Relaxed structures from a DFT study of an O vacancy holding one H in amorphous In-Ga-Zn oxide (In:Ga:Zn = 10:1:1)

They can include metastable forms and reference structures, such as a clean host or a free molecule. Learned potentials proposed many of the starting structures, and made any amorphous part.

A periodic cell (Ga6HIn60O104Zn6, charge -1), relaxed in HSE06:
177
Lattice="13.3139 0 0 0 13.3139 0 0 0 13.3139" pbc="T T T"
In 10.381 2.18 0.01
O 7.597 4.938 0.008
O 3.772 12.852 0.002
O 1.886 7.807 0.137
In 13.06 7.884 0.09
O 8.706 10.697 0.143
O 2.4 4.93 0.165
Zn 10.818 5.753 0.163
In 6.333 3.244 0.318
In 6.299 6.682 0.317
O 1.961 2.408 0.433
O 12.476 2.579 0.497
In 6.797 9.602 0.652
In 10.34 9.653 0.712
O 12.718 5.815 0.757
O 10.079 0.297 0.928
In 13.047 11.52 1.005
O 6.189 11.585 1.01
In 8.172 12.695 1.012
O 4.942 8.459 1.07
In 3.001 9.628 1.091
O 4.66 2.309 1.154
In 0.519 1.243 1.279
O 4.875 5.482 1.274
In 3.06 6.527 1.43
O 9.592 3.23 1.622
Ga 8.462 4.719 1.719
O 9.993 5.861 1.938
O 1.357 10.721 1.896
In 2.968 3.482 1.99
O 11.413 10.871 2.167
O 6.962 3.595 2.348
O 7.414 6.256 2.342
O 12.794 8.1 2.293
O 6.8 0.484 2.411
O 12.86 13.178 2.359
O 9.56 9.068 2.615
O 2.778 8.204 2.683
In 5.174 12.228 2.689
O 6.804 9.275 2.844
In 10.827 12.939 2.84
O 2.156 5.265 2.851
In 11.983 5.955 2.858
O 3.745 10.693 2.89
O 8.85 12.126 3.004
In 5.525 2.038 3.125
O 1.601 2.092 3.192
Ga 10.373 3.099 3.246
O 12.08 3.821 3.19
In 5.849 5.22 3.322
O 4.064 0.5 3.351
In 8.832 7.248 3.388
In 4.856 8.702 3.401
In 11.511 9.238 3.531
O 4.314 3.71 3.606
Ga 1.965 10.969 3.62
In 1.108 7.885 3.812
O 10.059 1.395 3.891
In 8.171 10.248 4.001
O 4.668 6.742 4.051
O 10.78 7.225 4.151
In 7.748 0.104 4.316
Ga 2.562 0.896 4.379
O 9.453 4.218 4.398
O 13.231 6.341 4.449
In 0.169 3.089 4.503
O 6.342 11.791 4.49
O 0.874 9.808 4.637
O 1.744 12.521 4.574
In 3.134 5.426 4.727
O 6.656 1.814 4.94
O 11.371 12.541 4.942
O 6.735 5.079 5.214
Zn 7.707 3.467 5.322
O 8.412 8.041 5.341
O 4.523 9.577 5.28
O 1.35 4.345 5.619
O 2.185 7.217 5.585
O 11.395 9.625 5.591
In 13.28 12.859 5.734
O 0.669 1.465 5.761
O 3.491 1.634 5.778
O 11.787 3.024 5.928
In 9.887 11.231 5.889
In 10.387 1.133 5.958
Ga 10.351 4.163 6.027
In 10.492 7.643 6.162
O 8.734 13.145 6.175
In 5.483 11.14 6.316
O 3.917 4.588 6.44
In 0.557 6.115 6.448
O 9.185 2.812 6.647
Zn 2.66 3.157 6.589
In 5.341 1.635 6.66
In 3.378 8.639 6.677
In 13.156 9.578 6.793
O 10.308 5.684 6.938
H 6.924 9.958 6.871
In 5.72 5.279 7.043
O 12.462 7.565 7.067
In 7.492 8.245 7.293
O 5.884 12.991 7.296
O 11.746 0.57 7.369
O 6.45 3.248 7.442
O 0.08 11.594 7.366
O 4.426 7.151 7.597
In 12.946 2.257 7.715
O 1.696 9.304 7.67
O 4.257 10.471 7.912
O 7.363 6.238 8.027
O 9.484 8.165 7.968
O 9.96 11.407 7.974
O 1.589 2.986 8.132
Zn 8.132 12.567 8.16
O 2.87 12.997 8.4
In 8.209 2.81 8.477
O 1.002 6.255 8.492
In 2.104 11.155 8.487
Zn 11.731 12.31 8.513
O 4.416 1.763 8.646
O 12.453 3.98 8.768
In 9.455 6.061 8.804
Zn 10.208 9.706 8.923
O 12.179 9.452 8.983
O 8.337 0.895 9.197
Ga 3.611 6.757 9.194
In 4.893 13.022 9.184
O 4.945 5.319 9.301
In 12.7 7.407 9.297
O 6.734 8.576 9.289
In 2.269 1.444 9.357
O 0.167 1.18 9.525
O 7.018 11.59 9.508
O 9.551 4.042 9.555
In 1.18 4.499 9.618
In 5.302 9.964 9.815
In 5.003 3.269 9.871
In 6.375 6.714 10.049
O 3.819 8.444 10.027
O 10.913 6.777 10.143
O 7.058 3.224 10.246
O 2.897 3.538 10.445
O 1.272 11.001 10.391
O 11.761 12.061 10.426
In 11.475 3.703 10.544
O 2.504 6.285 10.616
O 4.224 11.613 10.572
O 8.288 6.244 10.705
O 9.626 9.657 10.794
In 12.698 10.263 10.874
In 7.476 1.147 11.048
O 5.437 0.699 11.102
In 12.653 0.433 11.219
O 0.193 8.224 11.193
In 8.105 10.947 11.247
O 2.411 0.761 11.269
O 13.293 4.442 11.312
O 11.098 1.787 11.384
In 2.302 8.393 11.423
In 8.442 4.255 11.487
In 9.431 7.753 11.567
O 5.309 6.369 11.818
In 2.386 12.075 11.822
In 3.666 5.03 11.859
O 6.238 10.202 11.882
O 4.921 3.312 12.061
O 7.64 12.776 12.243
O 10.376 4.327 12.297
In 5.457 12.15 12.322
O 2.801 10.148 12.488
O 8.1 2.36 12.637
In 3.689 1.573 12.667
O 0.386 12.945 12.895
O 12.334 10.018 12.998
O 10.847 7.761 13.116
O 7.833 7.986 13.072
In 0.452 4.136 13.252

A periodic cell (Ga6In60O105Zn6), relaxed in r2SCAN:
177
Lattice="13.3139 0 0 0 13.3139 0 0 0 13.3139" pbc="T T T"
O 7.69 4.978 0.006
O 2.463 4.958 0.148
Zn 10.864 5.716 0.133
In 13.04 7.869 0.101
O 12.57 2.346 0.203
O 1.873 7.906 0.154
O 8.63 10.776 0.216
In 6.312 3.35 0.289
In 6.379 6.707 0.34
O 1.98 2.441 0.449
In 6.684 9.664 0.605
O 12.751 5.759 0.784
In 10.2 9.595 0.791
O 6.06 11.675 0.927
In 8.092 12.765 0.879
O 10.011 0.224 1.125
O 4.739 2.237 1.088
O 4.912 8.352 1.111
In 12.94 11.516 1.063
O 4.955 5.377 1.219
In 2.945 9.624 1.163
In 0.588 1.197 1.355
In 3.134 6.543 1.401
O 9.684 3.198 1.606
Ga 8.53 4.677 1.708
In 3.095 3.494 1.931
O 10.056 5.835 1.947
O 1.311 10.752 1.928
O 11.316 10.873 2.236
O 7.054 3.547 2.335
O 7.449 6.245 2.338
O 12.763 8.081 2.314
O 12.815 13.185 2.442
O 7.068 0.32 2.525
O 2.76 8.171 2.721
O 9.46 9.059 2.737
O 2.222 5.234 2.828
O 6.543 9.642 2.79
In 5.252 12.015 2.796
In 12.04 5.904 2.858
In 5.655 1.93 3.024
In 10.823 12.877 3.043
O 12.147 3.7 3.097
O 3.655 10.625 3.107
O 1.661 2.032 3.197
O 4.187 0.403 3.275
Ga 10.411 3.027 3.25
In 5.902 5.149 3.311
In 8.948 7.12 3.398
In 4.804 8.657 3.466
O 4.411 3.602 3.573
In 11.505 9.265 3.591
Ga 1.823 10.999 3.673
In 1.069 7.872 3.824
O 9.98 1.369 3.984
O 4.695 6.672 4.004
O 9.173 11.732 4.058
O 10.868 7.233 4.219
Ga 2.71 0.841 4.276
O 9.493 4.263 4.304
In 7.906 10.019 4.251
In 7.836 0.096 4.505
In 0.243 3.122 4.485
O 13.276 6.25 4.472
O 0.622 9.825 4.606
O 6.36 11.862 4.571
O 1.749 12.562 4.633
In 3.165 5.394 4.717
O 6.692 1.842 4.932
Zn 7.743 3.484 5.25
O 6.819 5.115 5.207
O 8.377 8.105 5.229
O 11.498 12.706 5.163
O 2.251 7.274 5.543
O 5.032 9.357 5.468
O 1.415 4.37 5.634
O 11.201 9.73 5.677
O 3.481 1.564 5.752
O 0.663 1.655 5.937
O 11.779 3.161 5.908
Ga 10.314 4.264 5.975
In 0.101 13.019 5.957
In 10.477 1.237 6.075
In 9.952 11.442 6.112
In 10.524 7.691 6.214
O 4.03 4.429 6.341
In 5.697 11.197 6.434
O 8.796 13.261 6.399
In 0.66 6.151 6.491
O 7.73 10.402 6.466
In 5.327 1.776 6.625
O 9.168 2.899 6.612
Zn 2.648 3.083 6.577
In 3.482 8.7 6.677
O 10.199 5.755 6.913
In 13.097 9.668 6.854
In 5.715 5.351 7.012
O 12.524 7.582 7.104
In 7.513 8.396 7.247
O 5.887 13.134 7.337
O 1.738 9.42 7.524
O 0.055 11.663 7.506
O 11.802 0.806 7.592
O 6.407 3.324 7.555
O 4.373 7.102 7.584
In 12.928 2.606 7.731
O 4.279 10.59 7.873
O 7.327 6.332 8.003
O 9.494 8.222 7.979
O 1.613 3.201 8.152
O 10.069 11.521 8.189
Zn 8.03 12.634 8.207
In 8.229 2.855 8.477
O 1.357 6.434 8.485
O 2.631 13.103 8.472
O 4.265 1.859 8.579
In 2.087 11.163 8.575
O 12.505 4.457 8.726
Zn 11.725 12.528 8.695
In 9.424 6.108 8.821
O 12.2 9.468 9.007
Zn 10.226 9.737 8.955
Ga 3.339 6.787 9.11
In 4.729 13.125 9.111
O 8.314 0.947 9.226
O 6.672 8.679 9.181
In 12.72 7.391 9.341
In 2.145 1.623 9.419
O 4.792 5.371 9.375
O 9.618 4.068 9.531
O 6.951 11.603 9.488
In 1.223 4.634 9.735
O 13.291 1.935 9.809
In 5.01 3.318 9.797
In 5.222 10.016 9.803
O 3.687 8.507 9.9
In 6.289 6.788 9.962
O 10.877 6.867 10.156
O 7.073 3.302 10.257
In 11.569 3.634 10.497
O 1.384 10.679 10.519
O 4.109 11.685 10.501
O 12.149 12.268 10.53
O 2.854 3.475 10.572
O 2.458 6.337 10.741
O 8.234 6.303 10.685
O 9.657 9.726 10.846
In 12.647 10.292 10.928
O 5.305 0.802 11.027
In 7.387 1.23 11.037
O 0.132 8.209 11.236
In 8.049 10.961 11.192
O 2.046 0.768 11.288
O 10.953 1.732 11.348
In 12.835 0.731 11.446
O 13.241 4.601 11.359
In 2.267 8.577 11.417
In 8.501 4.292 11.467
In 9.439 7.773 11.578
In 3.76 5.141 11.837
O 5.375 6.517 11.832
O 6.171 10.222 11.842
In 2.278 12.073 11.901
O 4.948 3.391 12.014
O 7.533 12.801 12.159
O 10.424 4.305 12.282
In 5.33 12.193 12.261
In 3.613 1.678 12.509
O 3.066 10.224 12.57
O 8.083 2.348 12.675
O 12.248 10.018 13.047
O 0.453 12.895 13.044
O 7.898 8.09 13.147
In 0.514 4.101 13.236
O 10.824 7.734 13.175
O 3.677 12.998 13.217
In 10.344 2.11 13.296

A periodic cell (Ga6HIn60O104Zn6, charge +1), relaxed in r2SCAN:
177
Lattice="13.3139 0 0 0 13.3139 0 0 0 13.3139" pbc="T T T"
O 1.825 7.722 0.031
O 12.502 2.196 0.057
O 2.402 4.843 0.082
In 13.014 7.832 0.108
O 8.668 10.729 0.118
In 6.183 3.453 0.249
Zn 10.796 5.707 0.184
In 6.286 6.718 0.243
O 1.894 2.376 0.519
In 6.738 9.678 0.481
In 10.264 9.605 0.681
O 12.697 5.673 0.791
O 4.853 8.442 0.864
In 2.9 9.556 0.933
O 6.156 11.677 0.865
In 8.184 12.667 0.932
O 10.075 0.257 0.974
O 4.656 2.265 1.06
In 13.06 11.412 1.102
O 4.908 5.401 1.173
In 3.011 6.428 1.334
In 0.517 1.134 1.383
O 9.614 3.148 1.641
Ga 8.499 4.683 1.645
In 2.987 3.41 2.007
O 9.997 5.788 1.981
O 1.389 10.61 1.994
O 11.384 10.764 2.182
O 7.004 3.595 2.257
O 7.414 6.284 2.252
O 12.805 8.048 2.315
O 6.971 0.391 2.421
O 12.881 13.08 2.497
O 2.756 8.133 2.554
O 9.494 8.963 2.612
O 6.674 9.399 2.62
In 5.378 12.08 2.725
O 2.191 5.19 2.808
In 11.939 5.789 2.906
O 3.881 10.603 2.871
In 10.836 12.79 2.932
In 5.689 1.983 2.965
O 12.076 3.561 3.128
In 4.829 8.59 3.124
O 8.895 11.948 3.125
In 5.88 5.192 3.226
O 4.272 0.42 3.261
O 1.62 1.969 3.27
Ga 10.328 2.89 3.296
O 4.413 3.616 3.548
In 8.737 7.149 3.524
In 11.419 9.098 3.528
Ga 2.19 10.897 3.636
In 1.132 7.834 3.812
In 8.101 10.181 3.873
O 9.984 1.212 4.013
O 4.677 6.692 3.967
Ga 2.816 0.849 4.245
O 10.673 7.08 4.251
In 7.907 0.136 4.351
O 13.203 6.299 4.419
O 6.52 11.665 4.522
O 1.91 12.531 4.477
In 0.187 3.057 4.559
O 9.545 4.011 4.553
In 3.235 5.32 4.713
O 6.756 1.9 4.827
O 1.555 9.688 4.89
O 6.949 5.371 5.047
O 11.482 12.371 4.954
Zn 7.737 3.622 5.247
O 8.359 8.542 5.197
O 4.815 9.206 5.229
O 1.631 4.198 5.466
O 2.168 7.045 5.505
In 0.102 12.721 5.464
H 5.283 8.425 5.569
O 11.679 9.399 5.553
O 12.924 1.425 5.821
O 3.425 1.559 5.783
In 10.609 0.65 6.089
O 12.368 4.12 6.103
Ga 10.549 4.238 6.122
O 8.717 13.101 6.244
O 4.313 4.233 6.305
In 10.619 7.674 6.256
In 0.479 5.818 6.391
In 5.789 10.987 6.417
In 5.381 1.926 6.484
In 3.077 8.69 6.497
Zn 2.729 3.138 6.695
In 5.822 5.509 6.891
O 9.954 5.769 6.885
O 10.109 2.639 6.985
In 13.112 9.642 7.019
O 6.94 3.384 7.115
O 5.886 13.131 7.138
O 4.374 7.23 7.324
O 12.551 7.395 7.323
In 7.497 8.717 7.322
O 0.323 11.715 7.297
O 4.132 10.47 7.651
In 12.607 2.369 7.793
O 7.238 6.632 7.947
O 9.508 8.366 7.945
O 1.625 9.246 7.91
O 11.396 0.471 8.032
O 1.388 2.927 8.009
In 7.84 12.585 8.037
O 1.691 5.965 8.121
In 8.482 2.811 8.358
O 2.773 13.17 8.352
O 4.514 1.924 8.454
In 2.241 11.194 8.509
O 12.405 4.186 8.824
In 9.221 6.207 8.769
Ga 3.344 6.641 8.811
Zn 12.885 12.688 8.896
O 12.031 9.655 8.978
Zn 10.082 9.889 9.024
In 4.774 13.144 9.036
O 4.87 5.414 9.128
O 8.489 0.921 9.273
O 9.267 11.624 9.254
In 2.177 1.562 9.373
In 12.437 7.563 9.399
O 6.822 8.868 9.41
O 6.483 11.832 9.486
O 0.061 1.217 9.583
O 9.505 4.181 9.55
In 1.13 4.543 9.555
Zn 10.335 0.126 9.734
In 5.126 10.022 9.729
In 4.986 3.405 9.756
O 3.858 8.29 9.876
In 6.128 6.971 9.952
O 7.048 3.188 10.059
O 10.747 6.723 10.19
O 0.93 11.409 10.185
O 2.855 3.508 10.298
O 3.872 11.598 10.35
O 2.37 6.264 10.543
In 11.382 3.843 10.571
O 8.063 6.311 10.634
O 11.777 12.404 10.666
O 5.242 0.745 11.044
In 7.298 1.247 11.023
O 9.748 9.626 10.993
In 12.517 10.422 10.954
In 8.117 10.99 11.047
O 0.104 8.3 11.1
O 10.856 1.751 11.157
O 2.084 0.899 11.341
O 13.288 4.349 11.315
In 2.259 8.274 11.28
In 8.334 4.312 11.391
In 12.811 0.808 11.579
In 9.341 7.702 11.594
In 3.599 5.079 11.742
O 5.253 6.382 11.768
O 6.181 10.292 11.751
In 2.215 12.115 11.765
O 4.86 3.36 11.941
O 7.628 12.816 12.1
In 5.391 12.196 12.189
O 10.285 4.291 12.332
O 2.5 10.108 12.329
In 3.624 1.582 12.591
O 7.995 2.432 12.596
O 7.805 8.034 13.038
O 12.309 9.977 13.03
O 10.836 7.682 13.145
O 0.457 12.85 13.06
In 10.206 2.113 13.23
In 0.45 4.026 13.25
O 3.673 12.826 13.161
O 7.624 5.006 13.269

A periodic cell (Ga6HIn60O104Zn6, charge +1), relaxed in HSE06:
177
Lattice="13.3139 0 0 0 13.3139 0 0 0 13.3139" pbc="T T T"
O 12.509 2.212 0.049
O 1.807 7.715 0.024
O 2.399 4.855 0.062
In 13.009 7.846 0.127
In 6.173 3.467 0.249
Zn 10.811 5.72 0.178
In 6.264 6.719 0.226
O 8.678 10.724 0.154
O 1.899 2.388 0.532
In 6.756 9.677 0.49
In 10.297 9.639 0.678
O 12.706 5.682 0.797
O 4.856 8.474 0.855
In 2.901 9.546 0.916
O 6.173 11.668 0.889
In 8.188 12.654 0.946
O 10.052 0.272 0.991
O 4.664 2.27 1.062
In 13.083 11.426 1.09
O 4.91 5.426 1.171
In 3 6.41 1.334
In 0.515 1.149 1.359
Ga 8.491 4.689 1.648
O 9.617 3.164 1.656
In 2.986 3.384 2.033
O 10.006 5.793 1.971
O 1.425 10.649 1.961
O 6.991 3.594 2.245
O 11.417 10.782 2.177
O 7.431 6.259 2.28
O 12.819 8.084 2.311
O 6.975 0.378 2.439
O 12.866 13.101 2.446
O 2.752 8.125 2.526
O 9.532 8.998 2.595
O 6.699 9.346 2.624
In 5.377 12.088 2.734
O 2.211 5.168 2.801
In 11.936 5.788 2.912
O 3.896 10.604 2.876
In 10.841 12.799 2.936
In 5.703 1.981 2.969
In 4.827 8.592 3.108
O 12.059 3.578 3.162
In 5.877 5.191 3.234
O 8.911 11.943 3.156
O 4.274 0.426 3.256
O 1.619 1.971 3.283
Ga 10.313 2.9 3.318
In 8.777 7.2 3.45
O 4.426 3.606 3.537
In 11.439 9.115 3.523
Ga 2.199 10.906 3.618
In 1.143 7.846 3.802
O 4.66 6.693 3.929
In 8.095 10.178 3.872
O 9.987 1.215 4.019
Ga 2.822 0.851 4.246
O 10.685 7.099 4.233
In 7.907 0.117 4.361
O 13.217 6.312 4.394
O 6.515 11.645 4.525
O 1.899 12.539 4.468
In 0.178 3.072 4.57
O 9.528 4.004 4.58
In 3.228 5.33 4.711
O 6.744 1.863 4.839
O 1.555 9.689 4.844
O 11.505 12.418 4.952
O 6.872 5.311 5.078
O 8.385 8.535 5.161
O 4.793 9.186 5.224
Zn 7.715 3.599 5.277
O 1.616 4.211 5.46
O 2.161 7.051 5.495
H 5.264 8.405 5.549
O 11.674 9.405 5.545
In 0.113 12.748 5.476
O 12.947 1.444 5.831
O 3.445 1.555 5.784
In 10.599 0.664 6.094
O 12.361 4.137 6.112
Ga 10.543 4.238 6.141
In 10.588 7.689 6.234
O 4.265 4.279 6.306
O 8.722 13.097 6.251
In 0.471 5.838 6.377
In 5.793 10.951 6.425
In 5.39 1.861 6.508
In 3.074 8.677 6.494
Zn 2.725 3.142 6.678
In 5.792 5.497 6.905
O 9.971 5.784 6.898
O 10.066 2.639 6.981
In 13.081 9.657 7.02
O 6.912 3.333 7.142
O 5.891 13.092 7.158
O 4.344 7.223 7.341
O 12.53 7.416 7.321
In 7.476 8.7 7.321
O 0.318 11.726 7.288
O 4.131 10.466 7.654
In 12.641 2.349 7.8
O 1.61 9.28 7.849
O 7.237 6.61 7.937
O 9.486 8.383 7.921
O 11.418 0.499 8.026
O 1.404 2.898 8.018
In 7.844 12.596 8.041
O 1.653 5.962 8.13
In 8.472 2.818 8.378
O 2.803 13.158 8.38
O 4.548 1.896 8.481
In 2.245 11.197 8.472
O 12.403 4.121 8.847
In 9.219 6.211 8.768
Ga 3.319 6.636 8.822
Zn 12.904 12.695 8.901
O 12.024 9.68 8.985
Zn 10.069 9.889 9.033
O 4.865 5.401 9.129
In 4.795 13.121 9.069
O 9.275 11.646 9.242
O 8.48 0.929 9.283
In 2.2 1.553 9.385
In 12.405 7.592 9.387
O 6.754 8.824 9.394
O 6.507 11.798 9.477
O 0.089 1.204 9.623
O 9.506 4.184 9.558
In 1.124 4.526 9.551
Zn 10.34 0.104 9.713
In 5.103 9.996 9.742
In 4.997 3.395 9.759
In 6.134 6.93 9.944
O 3.787 8.31 9.873
O 7.052 3.194 10.085
O 10.717 6.779 10.173
O 0.972 11.412 10.168
O 2.863 3.517 10.275
O 3.915 11.593 10.379
O 2.365 6.253 10.541
In 11.38 3.801 10.584
O 8.065 6.308 10.635
O 11.797 12.386 10.655
In 12.588 10.429 10.944
In 7.318 1.251 11.044
O 9.647 9.623 10.97
In 8.085 11.013 11.019
O 5.287 0.723 11.06
O 0.098 8.311 11.071
O 10.851 1.737 11.185
O 2.173 0.889 11.335
O 13.281 4.346 11.309
In 2.233 8.263 11.284
In 8.341 4.318 11.399
In 12.779 0.789 11.585
In 9.312 7.716 11.603
In 3.591 5.066 11.726
O 5.239 6.372 11.753
O 6.191 10.297 11.765
In 2.251 12.117 11.754
O 4.855 3.352 11.942
O 7.644 12.812 12.111
In 5.412 12.188 12.207
O 10.287 4.296 12.327
O 2.456 10.106 12.331
In 3.653 1.567 12.614
O 8.003 2.443 12.601
O 7.782 8.018 13.049
O 12.324 9.996 13.015
O 0.463 12.865 13.036
O 10.835 7.71 13.132
In 0.46 4.042 13.236
O 3.697 12.814 13.165
In 10.197 2.12 13.252
O 7.612 5.008 13.269

A periodic cell (Ga6HIn60O104Zn6, charge +1), relaxed in r2SCAN:
177
Lattice="13.3139 0 0 0 13.3139 0 0 0 13.3139" pbc="T T T"
O 12.527 2.159 0.063
O 2.441 4.866 0.089
O 1.79 7.752 0.086
In 12.981 7.828 0.112
O 8.687 10.743 0.129
Zn 10.797 5.68 0.164
In 6.194 3.452 0.28
In 6.305 6.733 0.278
O 1.901 2.392 0.527
In 6.711 9.669 0.544
In 10.255 9.575 0.707
O 12.697 5.656 0.756
O 6.17 11.686 0.899
O 10.089 0.242 0.968
O 4.893 8.37 0.961
In 2.982 9.554 0.968
In 8.188 12.675 0.979
O 4.66 2.268 1.078
In 13.037 11.4 1.069
O 4.938 5.375 1.196
In 3.072 6.467 1.339
In 0.543 1.111 1.388
O 9.63 3.156 1.604
Ga 8.498 4.678 1.657
O 1.383 10.594 1.89
In 3.024 3.438 1.997
O 9.994 5.794 1.96
O 11.379 10.758 2.17
O 7.019 3.596 2.284
O 7.419 6.288 2.273
O 12.731 8.002 2.296
O 6.985 0.402 2.437
O 12.9 13.058 2.508
O 2.771 8.138 2.615
O 9.485 8.972 2.637
O 6.594 9.508 2.714
O 2.229 5.211 2.799
O 3.811 10.63 2.777
In 5.392 12.026 2.784
In 11.926 5.794 2.88
In 10.842 12.792 2.919
In 5.692 1.979 2.985
O 12.089 3.555 3.092
O 8.901 11.936 3.119
O 4.313 0.396 3.292
O 1.645 1.956 3.266
Ga 10.337 2.907 3.261
In 5.883 5.214 3.257
In 4.788 8.668 3.371
In 8.786 7.128 3.511
O 4.428 3.623 3.567
In 11.445 9.131 3.554
Ga 2.1 10.851 3.585
In 1.082 7.8 3.762
In 8.12 10.176 3.926
O 9.986 1.236 3.977
O 4.701 6.712 4.08
Ga 2.831 0.816 4.234
In 7.918 0.126 4.348
O 10.713 7.082 4.258
O 13.242 6.197 4.368
In 0.193 3.071 4.525
O 9.54 4.073 4.47
O 1.93 12.492 4.464
O 6.552 11.681 4.586
In 3.214 5.317 4.714
O 1.028 9.758 4.664
O 6.763 1.875 4.856
O 11.466 12.407 4.939
O 6.973 5.325 5.064
O 8.388 8.494 5.211
O 4.388 9.633 5.248
Zn 7.761 3.577 5.252
In 0.099 12.711 5.377
O 1.611 4.191 5.487
O 2.126 7.05 5.482
O 11.469 9.497 5.581
O 12.949 1.427 5.79
O 3.438 1.516 5.786
In 10.628 0.733 6.037
O 12.325 4.088 6.102
Ga 10.505 4.281 6.07
In 10.484 7.741 6.247
O 8.789 13.074 6.198
O 4.267 4.262 6.309
In 0.439 5.815 6.388
In 5.663 10.896 6.402
In 5.39 1.864 6.51
In 3.212 8.514 6.491
Zn 2.744 3.107 6.675
O 9.911 2.689 6.843
In 13.119 9.628 6.815
In 5.823 5.466 6.864
O 9.92 5.798 6.87
O 6.861 3.374 7.135
O 12.504 7.423 7.219
O 5.982 13.109 7.246
In 7.372 8.651 7.295
O 0.265 11.727 7.261
O 4.39 7.123 7.444
O 1.671 9.28 7.65
In 12.671 2.43 7.748
O 11.346 0.631 8.005
O 1.426 2.97 8.02
O 7.216 6.57 7.98
O 9.402 8.392 7.985
O 4.27 10.739 8.03
In 7.979 12.643 8.008
O 1.58 6.04 8.183
O 4.43 1.869 8.431
In 8.444 2.853 8.352
In 2.153 11.149 8.43
O 2.7 13.113 8.409
Zn 12.804 12.763 8.745
O 12.413 4.226 8.817
In 9.239 6.215 8.776
Ga 3.28 6.588 8.892
O 12.065 9.643 8.912
Zn 10.112 9.917 8.994
In 4.723 13.008 8.978
H 6.848 10.711 9.115
O 8.498 0.962 9.275
O 4.785 5.353 9.278
In 12.455 7.556 9.309
O 9.39 11.7 9.283
In 2.196 1.553 9.365
O 6.597 8.853 9.378
O 0.082 1.221 9.506
O 9.517 4.179 9.547
O 6.741 11.615 9.477
In 1.142 4.521 9.594
Zn 10.392 0.18 9.768
In 4.976 3.299 9.767
In 6.141 6.887 9.937
O 3.608 8.286 9.851
In 4.905 9.896 10.042
O 7.049 3.237 10.062
O 10.763 6.755 10.162
O 1.137 11.11 10.288
O 2.857 3.436 10.357
In 11.391 3.787 10.545
O 2.311 6.194 10.614
O 8.082 6.321 10.649
O 4.068 11.72 10.57
O 11.947 12.406 10.559
O 5.325 0.744 10.904
In 12.557 10.393 10.894
In 7.332 1.289 11.024
O 9.779 9.626 10.971
O 10.901 1.697 11.149
O 0.048 8.239 11.093
In 8.244 11.023 11.21
O 2.03 0.858 11.342
O -0.001 4.135 11.311
In 2.157 8.251 11.343
In 8.354 4.321 11.405
In 12.942 0.826 11.544
In 9.357 7.712 11.596
In 3.655 5.075 11.737
O 5.242 6.469 11.796
O 6.239 10.306 11.808
In 2.276 12.062 11.818
O 4.883 3.333 11.961
O 7.643 12.855 12.126
In 5.429 12.257 12.239
O 10.313 4.265 12.306
O 2.812 10.049 12.32
In 3.576 1.626 12.584
O 8.024 2.448 12.601
O 12.292 9.969 12.99
O 7.842 8.06 13.087
O 0.491 12.827 13.063
In 10.258 2.092 13.224
O 10.819 7.664 13.153
O 3.698 12.919 13.186
In 0.483 4.024 13.263
O 7.629 5.014 13.277
